Relaxed point defects in TeRu15Ti16 (Fm-3m)

Each is one defect in a periodic cell, named by the atoms that it adds and removes. Nearby atoms may have rearranged, and its site needn't be the most stable one. Unless it was free, the lattice is the bulk crystal's, which may come from another functional.

Ru in place of one Te atom (Ru31TeTi32), relaxed in r2SCAN:
64
Lattice="6.1326 -6.1326 -6.1326 6.1326 6.1326 -6.1326 6.1326 6.1326 6.1326" pbc="T T T"
Ru 7.67 1.535 -7.664
Ru 10.728 1.535 -7.656
Ti 6.135 0.02 -6.132
Ti 9.204 0.02 -6.133
Ti 6.136 3.051 -6.132
Ti 9.204 3.051 -6.132
Ti 12.268 3.07 -6.114
Ru 7.67 -1.519 -4.598
Ru 4.603 1.535 -4.598
Ru 7.67 1.536 -4.598
Ru 10.736 1.535 -4.598
Ru 7.67 4.591 -4.598
Ru 10.744 4.594 -4.598
Ru 13.802 4.602 -4.598
Ti 6.135 0.02 -3.064
Ti 9.204 0.02 -3.064
Ti 6.136 3.051 -3.064
Ti 9.204 3.051 -3.064
Ti 12.268 3.07 -3.082
Ti 12.287 6.133 -3.063
Ti 15.318 6.134 -3.064
Ti 6.076 -3.003 -3.004
Ti 6.076 6.074 -3.004
Ti 9.264 6.075 -3.004
Ru 4.603 -1.531 -1.532
Ru 7.669 -1.523 -1.524
Ru 4.611 1.535 -1.539
Ru 7.67 1.535 -1.532
Ru 10.728 1.535 -1.54
Ru 4.602 4.601 -1.531
Ru 7.669 4.594 -1.524
Ru 10.735 4.602 -1.532
Ru 13.802 4.609 -1.539
Ru 7.67 7.668 -1.52
Ru 10.744 7.668 -1.524
Ti 3.131 -0.058 -0.059
Ti 3.132 3.13 -0.059
Ti 12.208 3.13 -0.06
Ti 6.154 0.001 0
Ti 9.185 0.001 0
Ti 6.154 3.07 0
Ti 9.185 3.069 0
Ti 6.135 6.134 0.019
Ti 9.204 6.134 0.019
Ti 9.204 9.202 0.019
Te 1.536 1.535 1.534
Ru 4.615 1.535 1.535
Ru 7.671 1.535 1.534
Ru 10.725 1.535 1.534
Ru 4.611 4.609 1.534
Ru 7.67 4.602 1.535
Ru 10.728 4.61 1.534
Ru 7.67 7.668 1.535
Ru 10.728 10.726 1.534
Ti 3.131 3.129 3.128
Ti 6.154 3.07 3.069
Ti 9.185 3.069 3.069
Ti 6.136 6.134 3.05
Ti 9.204 6.134 3.05
Ti 9.204 9.202 3.051
Ru 4.602 4.601 4.6
Ru 7.669 4.594 4.593
Ru 7.67 7.668 4.59
Ti 6.075 6.074 6.073
